Relaxed point defects in Ag6GeSO8 (I41/amd)

Each is one defect in a periodic cell, named by the atoms that it adds and removes. Nearby atoms may have rearranged, and its site needn't be the most stable one. Unless it was free, the lattice is the bulk crystal's, which may come from another functional.

P in place of one S atom (Ag60Ge10O80PS9, charge -1), relaxed in r2SCAN:
160
Lattice="10.4715 3.4905 -9.1498 -3.4905 10.4715 -9.1498 10.4715 3.4905 9.1498" pbc="T T T"
Ge 6.977 12.227 -16.01
O 6.982 13.705 -15.028
Ag 5.235 10.777 -13.721
Ag 8.718 10.785 -13.71
Ag 8.709 13.745 -13.695
O 3.482 10.727 -12.439
O 10.479 10.734 -12.435
O 10.497 13.671 -12.439
O 8.198 8.739 -12.291
O 12.729 15.713 -12.279
Ag 6.982 12.326 -11.729
S 6.985 8.742 -11.44
Ge 3.478 12.2 -11.439
Ge 10.487 12.207 -11.435
S 13.943 15.712 -11.432
Ag 10.476 8.733 -11.108
O 6.984 7.528 -10.588
O 6.985 9.955 -10.592
O 13.946 14.501 -10.579
O 2.004 12.207 -10.44
O 4.941 12.189 -10.434
O 9.025 12.194 -10.429
O 11.963 12.209 -10.439
Ag 4.958 6.988 -9.154
Ag 9.002 6.983 -9.153
Ag 11.948 6.983 -9.156
Ag -2.02 10.47 -9.155
Ag 2.024 10.463 -9.153
Ag 8.946 13.985 -9.177
Ag 11.908 13.962 -9.155
Ag 4.964 10.461 -9.146
Ag 9.005 10.463 -9.146
Ag 11.95 10.47 -9.145
O -2.022 8.729 -7.862
O 2.01 8.727 -7.85
O 4.966 8.726 -7.853
O 8.996 8.724 -7.859
O 11.943 8.722 -7.863
O 15.974 15.711 -7.859
O 6.963 4.021 -7.739
O 6.969 6.447 -7.737
O 0.012 11.005 -7.74
O 6.981 10.995 -7.693
O 13.966 11.002 -7.714
O 6.983 13.42 -7.681
O 13.954 13.429 -7.714
Ag 3.471 5.222 -7.211
Ag 10.472 5.232 -7.198
Ag 3.51 12.226 -7.209
Ag 10.458 12.215 -7.194
S 6.968 5.233 -6.887
Ge 3.489 8.725 -6.862
Ge 10.471 8.714 -6.86
S 13.96 12.215 -6.863
S 6.983 12.205 -6.837
Ag -0.015 8.748 -6.514
Ag 6.991 8.707 -6.514
Ag 13.959 8.715 -6.529
Ag 13.958 15.717 -6.529
O 1.211 5.249 -5.986
O 5.757 5.234 -6.032
O 8.183 5.231 -6.043
O 12.76 5.239 -6.045
O 5.768 12.205 -5.987
O 8.194 12.2 -5.985
O 12.747 12.21 -6.013
O 15.174 12.22 -6.013
O 3.489 7.246 -5.873
O 10.469 7.234 -5.882
O 3.49 10.201 -5.869
O 10.472 10.186 -5.861
O 10.466 14.232 -5.863
O 17.451 14.244 -5.864
Ag 5.227 3.211 -4.576
Ag 1.753 7.26 -4.571
Ag 5.224 7.255 -4.58
Ag 15.716 7.26 -4.579
Ag 1.754 10.2 -4.577
Ag 5.227 10.195 -4.57
Ag 8.731 10.158 -4.559
Ag 12.216 10.164 -4.569
Ag 15.708 10.205 -4.579
Ag 8.727 14.232 -4.569
Ag 12.213 14.227 -4.58
Ag 8.746 3.271 -4.545
Ag 8.745 7.199 -4.544
Ag 12.194 7.203 -4.547
O 0 3.223 -3.28
O 6.957 3.193 -3.292
O 6.952 7.281 -3.294
O 13.984 7.281 -3.297
O 6.971 10.217 -3.282
O 13.969 10.219 -3.286
O 9.196 5.24 -3.166
O 11.733 5.237 -3.177
O 2.293 5.235 -3.134
O 4.721 5.234 -3.13
O 4.685 12.221 -3.135
O 9.254 12.207 -3.141
O 11.678 12.204 -3.143
O 16.246 12.23 -3.144
Ag 3.496 1.74 -2.617
Ag 10.471 8.613 -2.577
Ag 3.491 8.726 -2.616
Ag 17.45 8.733 -2.616
S 3.507 5.233 -2.283
P 10.469 5.235 -2.286
Ge 6.964 8.742 -2.286
Ge 13.975 8.744 -2.29
S 10.467 12.202 -2.29
Ag 7.09 5.238 -1.996
Ag 13.844 5.24 -2
Ag 6.974 12.217 -1.957
Ag 13.961 12.218 -1.958
O 3.503 4.02 -1.432
O 10.472 3.962 -1.408
O 3.505 6.444 -1.428
O 10.474 6.5 -1.396
O 17.438 6.454 -1.431
O 10.467 10.988 -1.443
O 10.469 13.415 -1.438
O 1.477 1.745 -1.294
O 5.491 8.735 -1.286
O 15.45 8.735 -1.294
O 19.47 8.727 -1.291
O 8.429 8.75 -1.285
O 12.513 8.753 -1.283
Ag 5.55 3.497 -0.014
Ag 8.509 3.51 -0.032
Ag 5.541 6.98 -0.005
Ag 8.505 6.962 -0.028
Ag 12.433 6.962 -0.029
Ag 15.392 6.976 -0.014
Ag 19.464 6.979 -0.004
Ag 5.501 10.474 0.007
Ag 8.445 10.48 0.002
Ag 12.486 10.483 0.004
O 5.516 5.236 1.29
O 8.467 5.235 1.305
O 12.469 5.238 1.309
O 15.419 5.236 1.288
O 3.509 2.96 1.409
O 10.467 7.525 1.47
O 10.469 9.951 1.459
Ag 6.993 8.724 1.955
S 3.504 1.748 2.26
Ge 6.99 5.236 2.286
Ge 13.948 5.235 2.287
S 10.468 8.74 2.314
Ag 10.468 5.236 2.624
O 4.714 1.745 3.115
O 9.256 8.744 3.166
O 6.984 3.761 3.286
O 6.984 6.708 3.289
O 13.957 6.707 3.29
Ag 8.722 3.767 4.581
Ag 8.725 6.712 4.58
Ag 12.218 6.707 4.582
O 10.47 3.764 5.867
Ge 10.473 5.238 6.863

P in place of one S atom (Ag60Ge10O80PS9, atomic moments summing to 1 μB), relaxed in r2SCAN:
160
Lattice="10.4715 3.4905 -9.1498 -3.4905 10.4715 -9.1498 10.4715 3.4905 9.1498" pbc="T T T"
Ge 6.976 12.227 -16.004
O 6.978 13.7 -15.013
Ag 5.233 10.775 -13.724
Ag 8.719 10.784 -13.713
Ag 8.711 13.739 -13.695
O 3.481 10.734 -12.446
O 10.476 10.738 -12.44
O 10.493 13.67 -12.442
O 8.193 8.74 -12.293
O 12.729 15.712 -12.282
Ag 6.982 12.318 -11.726
S 6.98 8.744 -11.442
Ge 3.481 12.205 -11.442
Ge 10.481 12.208 -11.435
S 13.941 15.712 -11.431
Ag 10.474 8.731 -11.114
O 6.979 7.532 -10.588
O 6.979 9.955 -10.59
O 13.945 14.499 -10.578
O 2.011 12.209 -10.436
O 4.941 12.193 -10.429
O 9.022 12.192 -10.421
O 11.954 12.209 -10.435
Ag 4.955 6.986 -9.156
Ag 8.998 6.983 -9.15
Ag 11.946 6.982 -9.154
Ag -2.021 10.472 -9.152
Ag 2.023 10.465 -9.155
Ag 8.951 13.977 -9.176
Ag 11.908 13.961 -9.156
Ag 4.962 10.464 -9.148
Ag 9 10.461 -9.147
Ag 11.945 10.467 -9.148
O -2.027 8.731 -7.864
O 2.011 8.728 -7.858
O 4.959 8.724 -7.863
O 8.996 8.723 -7.86
O 11.936 8.722 -7.865
O 15.977 15.712 -7.859
O 6.961 4.02 -7.736
O 6.965 6.446 -7.733
O 0.011 11.006 -7.736
O 6.977 10.994 -7.698
O 13.964 11.002 -7.715
O 6.979 13.421 -7.689
O 13.954 13.43 -7.714
Ag 3.47 5.223 -7.202
Ag 10.47 5.233 -7.194
Ag 3.506 12.226 -7.201
Ag 10.457 12.214 -7.19
S 6.966 5.232 -6.883
Ge 3.487 8.725 -6.862
Ge 10.467 8.715 -6.857
S 13.959 12.215 -6.864
S 6.979 12.205 -6.844
Ag -0.015 8.746 -6.522
Ag 6.986 8.709 -6.522
Ag 13.957 8.716 -6.536
Ag 13.956 15.717 -6.536
O 1.209 5.249 -5.992
O 5.754 5.234 -6.03
O 8.182 5.231 -6.037
O 12.757 5.239 -6.039
O 5.765 12.203 -5.993
O 8.192 12.201 -5.992
O 12.745 12.21 -6.013
O 15.173 12.22 -6.013
O 3.487 7.248 -5.872
O 10.467 7.239 -5.87
O 3.489 10.2 -5.868
O 10.47 10.186 -5.855
O 10.466 14.234 -5.864
O 17.449 14.244 -5.858
Ag 5.223 3.215 -4.578
Ag 1.751 7.261 -4.57
Ag 5.224 7.254 -4.578
Ag 15.715 7.257 -4.581
Ag 1.752 10.202 -4.575
Ag 5.225 10.193 -4.568
Ag 8.728 10.162 -4.563
Ag 12.214 10.165 -4.571
Ag 15.709 10.203 -4.578
Ag 8.724 14.232 -4.575
Ag 12.21 14.23 -4.579
Ag 8.74 3.268 -4.543
Ag 8.738 7.205 -4.546
Ag 12.194 7.207 -4.545
O -0.002 3.222 -3.283
O 6.956 3.196 -3.299
O 6.955 7.279 -3.298
O 13.981 7.279 -3.305
O 6.971 10.212 -3.285
O 13.967 10.212 -3.292
O 9.196 5.24 -3.166
O 11.73 5.236 -3.179
O 2.296 5.236 -3.136
O 4.719 5.235 -3.132
O 4.681 12.221 -3.136
O 9.256 12.206 -3.143
O 11.682 12.204 -3.146
O 16.239 12.232 -3.146
Ag 3.492 1.741 -2.614
Ag 10.469 8.622 -2.576
Ag 3.492 8.726 -2.61
Ag 17.452 8.733 -2.612
S 3.507 5.235 -2.281
P 10.468 5.235 -2.285
Ge 6.969 8.739 -2.286
Ge 13.968 8.739 -2.292
S 10.469 12.201 -2.293
Ag 7.084 5.238 -2.002
Ag 13.851 5.239 -2.004
Ag 6.972 12.22 -1.964
Ag 13.959 12.218 -1.964
O 3.503 4.021 -1.43
O 10.475 3.964 -1.404
O 3.504 6.447 -1.427
O 10.475 6.497 -1.392
O 17.436 6.454 -1.429
O 10.47 10.989 -1.442
O 10.471 13.413 -1.438
O 1.474 1.745 -1.293
O 5.501 8.736 -1.278
O 15.441 8.733 -1.291
O 19.471 8.728 -1.288
O 8.432 8.75 -1.278
O 12.511 8.75 -1.276
Ag 5.544 3.496 -0.012
Ag 8.501 3.506 -0.033
Ag 5.539 6.981 -0.004
Ag 8.499 6.968 -0.028
Ag 12.437 6.964 -0.032
Ag 15.392 6.977 -0.013
Ag 19.463 6.98 -0.002
Ag 5.502 10.479 0.005
Ag 8.448 10.483 -0.001
Ag 12.484 10.48 0.004
O 5.515 5.237 1.282
O 8.46 5.235 1.287
O 12.471 5.237 1.294
O 15.415 5.236 1.278
O 3.505 2.961 1.413
O 10.466 7.524 1.461
O 10.468 9.951 1.453
Ag 6.991 8.724 1.959
S 3.501 1.748 2.265
Ge 6.988 5.238 2.28
Ge 13.946 5.234 2.282
S 10.466 8.739 2.308
Ag 10.466 5.236 2.618
O 4.712 1.746 3.119
O 9.254 8.743 3.159
O 6.984 3.767 3.283
O 6.982 6.706 3.289
O 13.953 6.703 3.29
Ag 8.723 3.766 4.576
Ag 8.723 6.713 4.577
Ag 12.214 6.709 4.579
O 10.468 3.766 5.862
Ge 10.471 5.238 6.862

Pd in place of one Ag atom (Ag23Ge4O32PdS4, charge +3), loosely relaxed in r2SCAN:
64
Lattice="-6.981 -6.981 0 6.981 -6.981 0 3.4905 -3.4905 9.1498" pbc="T T T"
Ag -1.487 -6.954 0.03
Ag 1.497 -6.934 0.017
Ag -1.494 -3.529 0.023
Ag 1.491 -3.519 0.018
O -1.485 -8.707 1.244
O 1.462 -8.707 1.218
O 5.495 -8.747 1.24
O 1.462 -1.758 1.228
O 3.286 -11.006 1.442
O -3.691 -6.455 1.444
O 3.666 -6.447 1.44
O 3.675 -4.018 1.443
Ag 0.008 -5.236 2.001
Ge -0.001 -8.727 2.224
Ge -0.008 -1.745 2.225
S 3.291 -12.221 2.276
S 3.672 -5.234 2.276
Ag -3.497 -8.735 2.606
Ag 3.482 -8.719 2.603
Pd -0.004 -12.219 2.833
O 2.041 -12.223 3.158
O -2.539 -5.236 3.191
O 2.524 -5.232 3.195
O 4.926 -5.238 3.153
O -0.001 -10.214 3.252
O 0.007 -7.296 3.283
O 6.979 -7.243 3.257
O 0.006 -3.178 3.283
Ag 1.751 -14.297 4.633
Ag 5.243 -10.206 4.57
Ag -1.744 -10.136 4.634
Ag 1.751 -10.131 4.631
Ag 1.738 -7.252 4.579
Ag 5.229 -7.321 4.635
Ag -1.737 -7.246 4.571
Ag 1.737 -3.219 4.574
O 3.521 -14.24 5.871
O -3.521 -10.179 5.863
O 3.521 -10.185 5.875
O 3.458 -7.264 5.878
O -1.208 -12.212 6.009
O 1.216 -12.213 5.996
O 5.781 -12.219 5.983
O 1.225 -5.235 5.983
Ag 0.001 -8.707 6.591
Ag 6.998 -8.748 6.586
S 0.013 -5.239 6.838
Ge 3.495 -15.703 6.884
S 0.009 -12.211 6.859
Ge 3.498 -8.726 6.891
Ag 3.503 -12.201 7.146
Ag 3.496 -5.246 7.147
O 0.011 -13.426 7.717
O 0.014 -10.995 7.714
O 6.991 -11.01 7.701
O 0.014 -6.454 7.695
O 2.048 -15.695 7.927
O -2.032 -8.738 7.919
O 2.036 -8.743 7.913
O 4.976 -8.712 7.891
Ag 2.044 -13.892 9.074
Ag 4.94 -13.912 9.074
Ag -2.046 -10.532 9.074
Ag 9.019 -10.532 9.072

Pd in place of one Ag atom (Ag23Ge4O32PdS4, charge -1), loosely relaxed in r2SCAN:
64
Lattice="-6.981 -6.981 0 6.981 -6.981 0 3.4905 -3.4905 9.1498" pbc="T T T"
Ag 1.461 -10.531 0.009
Ag -1.488 -3.549 0.028
O 1.43 -1.625 1.249
O 5.452 -8.799 1.325
O -1.481 -8.73 1.307
O 1.479 -8.707 1.271
O 3.439 -11.038 1.447
O -3.543 -6.478 1.415
O 3.52 -6.407 1.362
O 3.437 -3.984 1.421
Ag 0.034 -12.288 1.864
Ag 0.019 -5.254 1.917
S 3.484 -5.217 2.244
Ge 0.012 -8.748 2.276
Ge 6.949 -8.695 2.272
S -3.5 -5.276 2.286
Ag -3.504 -8.702 2.618
Ag 3.478 -8.726 2.624
O -2.249 -5.279 3.081
O 2.273 -5.28 3.096
O 4.693 -5.197 3.094
O 2.318 -12.267 3.199
O 0.033 -10.248 3.233
O 0.061 -3.223 3.225
O 0.018 -7.283 3.289
O 6.946 -7.266 3.33
Ag -1.741 -10.198 4.538
Ag 5.263 -10.203 4.532
Ag 1.759 -3.205 4.527
Ag 1.776 -14.241 4.61
Ag 1.747 -10.206 4.55
Ag -1.696 -7.27 4.595
Ag 1.774 -7.266 4.581
Ag 5.201 -7.254 4.577
O -3.522 -10.202 5.823
O 3.487 -10.182 5.83
O 3.592 -14.24 5.911
O -1.174 -12.193 5.939
O 3.506 -7.215 5.909
O 5.78 -12.169 6.009
O 1.218 -5.276 6.018
O 1.24 -12.212 6.059
Ag -0.013 -8.775 6.522
Ag 6.976 -8.736 6.499
S -0.013 -12.213 6.851
Ge -3.504 -8.76 6.867
Ge 3.493 -8.727 6.854
S 0.008 -5.254 6.867
Ag 3.516 -12.208 7.205
Ag 3.517 -5.179 7.273
O -0.06 -13.438 7.683
O -0.048 -11.017 7.728
O -0.048 -6.489 7.688
O 1.974 -15.643 7.805
O 7.026 -11.049 7.751
O 4.968 -8.765 7.847
O 2.005 -8.741 7.83
O -2.041 -8.867 7.89
Ag 2.007 -13.909 9.098
Pd -2.187 -10.484 9.141
Ag 2.003 -10.482 9.143
Ag 4.959 -10.48 9.134
Ag 9.016 -10.473 9.141
Ag 4.943 -6.939 9.118

Pd in place of one Ag atom (Ag23Ge4O32PdS4, atomic moments summing to 0.9 μB), loosely relaxed in r2SCAN:
64
Lattice="-6.981 -6.981 0 6.981 -6.981 0 3.4905 -3.4905 9.1498" pbc="T T T"
Ag 1.472 -10.504 0
Pd -5.658 -6.98 0.005
Ag 5.529 -6.98 0.001
Ag -1.48 -3.517 0.012
O 1.434 -1.647 1.226
O -1.484 -8.699 1.308
O 1.464 -8.719 1.264
O 5.485 -8.721 1.293
O -3.588 -6.44 1.372
O 3.509 -6.414 1.374
O 3.463 -3.987 1.419
O 3.472 -10.996 1.452
Ag 0.052 -12.259 1.911
Ag 0.019 -5.26 1.933
S 3.493 -5.217 2.249
Ge 0.006 -8.734 2.283
Ge 6.969 -8.689 2.276
S -3.505 -5.255 2.266
Ag -3.497 -8.693 2.602
Ag 3.477 -8.713 2.613
O -2.25 -5.312 3.054
O 2.282 -5.253 3.104
O 4.707 -5.212 3.094
O 2.317 -12.229 3.185
O 0.014 -10.228 3.249
O 0.039 -3.216 3.223
O 0.027 -7.279 3.307
O 6.988 -7.263 3.333
Ag -1.736 -10.198 4.548
Ag 5.268 -10.204 4.532
Ag 1.755 -3.212 4.538
Ag 1.786 -14.226 4.613
Ag 1.748 -10.195 4.561
Ag -1.715 -7.261 4.601
Ag 1.775 -7.255 4.585
Ag 5.221 -7.246 4.576
O -3.499 -10.192 5.829
O 3.517 -10.17 5.826
O 3.55 -14.239 5.926
O 3.504 -7.217 5.892
O -1.178 -12.209 5.965
O 5.787 -12.182 6.004
O 1.23 -5.245 6.025
O 1.24 -12.173 6.068
Ag -0.002 -8.761 6.541
Ag 6.982 -8.733 6.531
S -0.007 -12.215 6.869
Ge -3.491 -8.759 6.88
Ge 3.503 -8.717 6.853
S 0.013 -5.24 6.865
Ag 3.515 -12.189 7.197
Ag 3.542 -5.188 7.243
O -0.017 -13.457 7.682
O 7.01 -11.025 7.742
O -0.023 -6.47 7.695
O -0.065 -11.032 7.763
O 2.019 -8.742 7.837
O 2.011 -15.704 7.868
O -2.039 -8.832 7.921
O 4.966 -8.729 7.865
Ag 2.013 -13.916 9.126
Ag 2.004 -10.467 9.145
Ag 4.96 -10.471 9.137
Ag 4.958 -6.948 9.135

Pd in place of one Ag atom (Ag23Ge4O32PdS4, charge +2, atomic moments summing to 1 μB), loosely relaxed in r2SCAN:
64
Lattice="-6.981 -6.981 0 6.981 -6.981 0 3.4905 -3.4905 9.1498" pbc="T T T"
Ag -1.488 -6.955 0.03
Ag 1.498 -6.934 0.019
Ag -1.493 -3.531 0.026
Ag 1.494 -3.516 0.02
O 1.472 -8.704 1.241
O -1.491 -8.704 1.264
O 5.489 -8.75 1.26
O 1.473 -1.762 1.253
O 3.291 -11.008 1.447
O 3.669 -6.447 1.445
O 3.678 -4.019 1.449
O -3.685 -6.455 1.451
Ag 0.011 -5.237 1.988
Ge -0.001 -8.724 2.227
Ge -0.007 -1.749 2.228
S 3.294 -12.222 2.28
S 3.677 -5.234 2.278
Ag -3.495 -8.732 2.621
Ag 3.484 -8.724 2.616
Pd -0.001 -12.219 2.826
O 2.039 -12.223 3.155
O -0.002 -10.215 3.248
O -2.543 -5.236 3.201
O 2.535 -5.232 3.202
O 4.933 -5.239 3.15
O 0.006 -7.289 3.278
O 6.978 -7.242 3.254
O 0.005 -3.187 3.277
Ag 1.754 -14.3 4.633
Ag 5.248 -10.207 4.574
Ag -1.75 -10.132 4.63
Ag 1.753 -10.128 4.629
Ag 1.735 -7.252 4.578
Ag 5.228 -7.325 4.634
Ag -1.735 -7.247 4.572
Ag 1.734 -3.219 4.574
O 3.525 -14.234 5.88
O -3.524 -10.181 5.869
O 3.523 -10.188 5.882
O 3.457 -7.26 5.884
O -1.213 -12.209 6
O 1.209 -12.214 5.987
O 5.778 -12.22 5.981
O 1.221 -5.234 5.982
Ag -0.003 -8.708 6.582
Ag 7.001 -8.747 6.58
S 0.004 -12.21 6.85
S 0.009 -5.24 6.835
Ge 3.494 -15.702 6.885
Ge 3.497 -8.725 6.891
Ag 3.497 -12.196 7.153
Ag 3.492 -5.248 7.152
O 0.004 -13.423 7.707
O 0.012 -10.995 7.703
O 6.985 -11.011 7.696
O 0.013 -6.454 7.69
O 2.04 -15.693 7.913
O -2.028 -8.742 7.907
O 2.028 -8.743 7.897
O 4.981 -8.709 7.879
Ag 2.043 -13.88 9.067
Ag 4.943 -13.902 9.066
Ag -2.043 -10.546 9.067
Ag 9.02 -10.543 9.064

Pd in place of one Ag atom (Ag23Ge4O32PdS4, charge +1), loosely relaxed in r2SCAN:
64
Lattice="-6.981 -6.981 0 6.981 -6.981 0 3.4905 -3.4905 9.1498" pbc="T T T"
Pd -5.639 -6.985 0.006
Ag -1.481 -6.978 0.001
Ag 5.543 -6.985 0.005
Ag -1.487 -3.525 0.013
Ag 1.462 -3.473 0
O 1.449 -8.744 1.248
O 1.432 -1.656 1.183
O -1.488 -8.687 1.304
O 5.512 -8.685 1.253
O 3.465 -11.001 1.431
O -3.618 -6.445 1.362
O 3.504 -6.429 1.372
O 3.467 -3.999 1.401
Ag 0.055 -12.239 1.946
Ag 0.015 -5.271 1.945
S 3.494 -5.224 2.243
Ge -0.001 -8.73 2.287
Ge 6.979 -8.692 2.272
S -3.528 -5.253 2.255
Ag -3.486 -8.701 2.606
Ag 3.475 -8.71 2.6
O -2.282 -5.32 3.054
O 2.285 -5.247 3.099
O 4.714 -5.22 3.081
O 2.279 -12.221 3.158
O 0.031 -3.22 3.208
O -0.005 -10.215 3.265
O 0.035 -7.273 3.305
O 7.015 -7.265 3.325
Ag 5.271 -10.208 4.524
Ag 1.758 -3.227 4.547
Ag 1.792 -14.226 4.624
Ag -1.74 -10.203 4.559
Ag 1.752 -10.195 4.567
Ag -1.716 -7.256 4.609
Ag 1.77 -7.256 4.585
Ag 5.226 -7.251 4.571
O 3.539 -10.175 5.827
O 3.53 -14.247 5.948
O -3.483 -10.205 5.859
O 3.494 -7.232 5.884
O -1.2 -12.222 5.993
O 5.795 -12.182 6.015
O 1.241 -5.237 6.046
O 1.223 -12.167 6.08
Ag 0.01 -8.754 6.545
Ag 6.982 -8.737 6.557
S -0.019 -12.221 6.886
Ge -3.483 -8.767 6.896
Ge 3.502 -8.724 6.854
S 0.019 -5.235 6.879
Ag 3.517 -12.18 7.191
Ag 3.558 -5.217 7.22
O -0.013 -13.461 7.702
O -0.018 -6.463 7.716
O -0.087 -11.035 7.784
O 7.012 -11.015 7.756
O 2.022 -8.76 7.847
O 2.04 -15.747 7.925
O 4.957 -8.708 7.887
O -2.041 -8.826 7.975
Ag 4.952 -13.982 9.144
Ag 2.009 -13.911 9.132
Ag 4.959 -10.473 9.14

N in place of one O atom (Ag24Ge4NO31S4, charge -1), relaxed in r2SCAN:
64
Lattice="-6.981 -6.981 0 6.981 -6.981 0 3.4905 -3.4905 9.1498" pbc="T T T"
Ag 1.453 -10.484 0.038
Ag -1.467 -10.447 0.028
Ag -5.523 -6.968 0
Ag -1.479 -6.971 0.006
Ag 1.479 -7.003 0
Ag 5.541 -7.005 0
O 5.526 -8.776 1.292
O -1.505 -8.698 1.31
O 1.447 -8.738 1.323
O 1.484 -1.73 1.269
O 3.48 -6.479 1.377
O 3.465 -4.055 1.403
O 3.501 -10.985 1.463
O -3.474 -6.428 1.458
Ag -0.018 -12.225 1.955
Ag 0.012 -5.247 1.962
S 3.473 -5.274 2.241
S 3.498 -12.201 2.311
Ge -0.032 -8.727 2.314
Ge 0.023 -1.752 2.284
Ag 3.496 -8.742 2.621
Ag -3.502 -8.736 2.68
O 2.259 -5.294 3.089
O 4.682 -5.28 3.093
O 2.28 -12.205 3.153
O -2.274 -5.214 3.167
O -0.062 -10.208 3.302
O -0.001 -7.256 3.305
O 6.969 -7.262 3.275
O 0.065 -3.227 3.282
Ag 1.789 -14.211 4.597
Ag 1.694 -10.189 4.593
Ag 5.295 -10.194 4.596
Ag -1.824 -10.147 4.562
Ag 1.779 -7.271 4.56
Ag 5.221 -7.27 4.55
Ag -1.773 -7.224 4.623
Ag 1.784 -3.159 4.574
N -3.515 -10.184 5.787
O 3.488 -10.174 5.828
O -1.152 -12.245 5.934
O 3.51 -7.235 5.883
O 3.502 -14.114 6.015
O 1.258 -12.199 6.015
O 5.732 -12.184 6.049
O 1.162 -5.302 5.961
Ag -0.046 -8.733 6.529
Ag 7.052 -8.741 6.537
S 0.022 -12.233 6.829
Ge 3.488 -15.691 6.855
Ge 3.507 -8.725 6.852
S -0.01 -5.261 6.859
Ag 3.496 -5.109 7.028
Ag 3.489 -12.166 7.261
O 0.015 -13.453 7.671
O -0.017 -11.033 7.696
O 7.035 -11.043 7.724
O -0.024 -6.479 7.704
O 2.027 -8.737 7.845
O 4.981 -8.75 7.847
O 2.046 -15.68 7.93
O -2.024 -8.72 7.899
Ag 2.035 -7.008 9.143
Ag 4.964 -6.967 9.113

N in place of one O atom (Ag24Ge4NO31S4, atomic moments summing to 0.9 μB), relaxed in r2SCAN:
64
Lattice="-6.981 -6.981 0 6.981 -6.981 0 3.4905 -3.4905 9.1498" pbc="T T T"
Ag 1.456 -10.48 0.022
Ag -1.47 -10.449 0.008
Ag -1.476 -6.971 0.014
Ag 1.475 -6.999 0.004
Ag -1.461 -3.497 0
O 5.521 -8.752 1.304
O -1.501 -8.714 1.307
O 1.442 -8.745 1.311
O 1.477 -1.732 1.273
O 3.486 -6.473 1.408
O 3.481 -4.048 1.412
O 3.479 -11.008 1.464
O -3.49 -6.454 1.462
Ag -0.018 -12.223 1.966
Ag 0.009 -5.238 1.97
S 3.483 -12.224 2.313
Ge -0.031 -8.73 2.311
S 3.483 -5.26 2.26
Ge 0.021 -1.751 2.291
Ag 3.491 -8.736 2.613
Ag -3.503 -8.749 2.661
O 2.268 -5.266 3.111
O 4.694 -5.261 3.115
O 2.268 -12.229 3.164
O -2.286 -5.234 3.168
O -0.059 -10.196 3.325
O -0.006 -7.259 3.31
O 6.99 -7.265 3.3
O 0.061 -3.214 3.312
Ag 1.739 -14.226 4.621
Ag -1.819 -10.17 4.578
Ag 1.724 -10.187 4.574
Ag 5.263 -10.191 4.572
Ag 1.767 -7.269 4.57
Ag 5.228 -7.268 4.567
Ag -1.742 -7.236 4.623
Ag 1.804 -3.185 4.576
N -3.502 -10.221 5.79
O 3.49 -10.172 5.832
O 3.488 -14.171 5.912
O -1.145 -12.217 5.928
O 3.503 -7.238 5.879
O 1.157 -5.265 5.937
O 1.27 -12.197 6.015
O 5.725 -12.189 6.035
Ag -0.013 -8.728 6.544
Ag 7.017 -8.743 6.55
S 0.03 -12.212 6.828
Ge -3.489 -8.726 6.842
S -0.013 -5.244 6.843
Ge 3.505 -8.723 6.861
Ag 3.496 -5.14 7.057
Ag 3.496 -12.187 7.227
O 0.012 -13.432 7.67
O -0.003 -11.008 7.69
O 7.025 -11.021 7.705
O -0.009 -6.461 7.688
O 2.045 -15.678 7.901
O -2.02 -8.699 7.875
O 2.034 -8.73 7.864
O 4.98 -8.745 7.856
Ag -2.022 -10.457 9.138
Ag 9.019 -10.49 9.144
Ag 4.965 -6.974 9.127

N in place of one O atom (Ag24Ge4NO31S4, charge +1), relaxed in r2SCAN:
64
Lattice="-6.981 -6.981 0 6.981 -6.981 0 3.4905 -3.4905 9.1498" pbc="T T T"
Ag 1.447 -10.481 0
Ag -1.481 -6.943 0.013
O 5.533 -8.757 1.249
O 1.477 -1.731 1.215
O 1.426 -8.751 1.252
O -1.504 -8.71 1.262
O 3.492 -10.986 1.445
O 3.477 -6.472 1.449
O -3.509 -6.431 1.449
O 3.468 -4.044 1.486
Ag -0.06 -12.214 1.942
Ag 0.018 -5.235 1.972
S 3.497 -12.198 2.302
Ge -0.036 -8.748 2.272
S 3.46 -5.267 2.316
Ge 0.028 -1.742 2.256
Ag -3.507 -8.725 2.603
Ag 3.494 -8.742 2.589
O -2.251 -5.227 3.128
O 2.302 -12.187 3.176
O 6.992 -7.24 3.234
O 2.232 -5.284 3.151
O 4.661 -5.27 3.186
O -0.024 -10.227 3.266
O 0.002 -7.299 3.305
O 0.037 -3.193 3.284
Ag 1.742 -14.211 4.566
Ag -1.738 -10.212 4.584
Ag 1.719 -10.206 4.575
Ag 5.257 -10.193 4.57
Ag -1.74 -7.252 4.586
Ag 1.739 -7.279 4.584
Ag 5.249 -7.265 4.556
Ag 1.764 -3.199 4.577
O 3.481 -10.191 5.84
O 3.491 -7.266 5.846
O 3.496 -14.22 5.867
O -3.475 -10.172 5.856
O 1.217 -12.179 6.031
O 5.804 -12.207 6.006
O 1.248 -5.222 6.027
O -1.213 -12.19 6.057
Ag 0.014 -8.731 6.546
Ag 6.996 -8.569 6.567
S 0.012 -12.247 6.912
S 7.009 -12.181 6.871
Ge -3.462 -8.708 6.866
Ge 3.484 -8.73 6.853
Ag 3.503 -12.189 7.159
Ag 3.5 -5.225 7.157
N 0.018 -13.564 7.749
O 7.002 -10.937 7.683
O 0.018 -11.033 7.785
O 0.023 -6.384 7.759
O 2.096 -15.731 7.936
O 4.92 -8.763 7.904
O -1.979 -8.696 7.857
O 2.014 -8.709 7.863
Ag 5.076 -6.932 9.029
Ag 1.905 -13.902 9.051
Ag 4.953 -10.503 9.137
Ag 9.015 -10.507 9.138
Ag -2.008 -10.426 9.146
Ag 2.06 -6.993 9.142
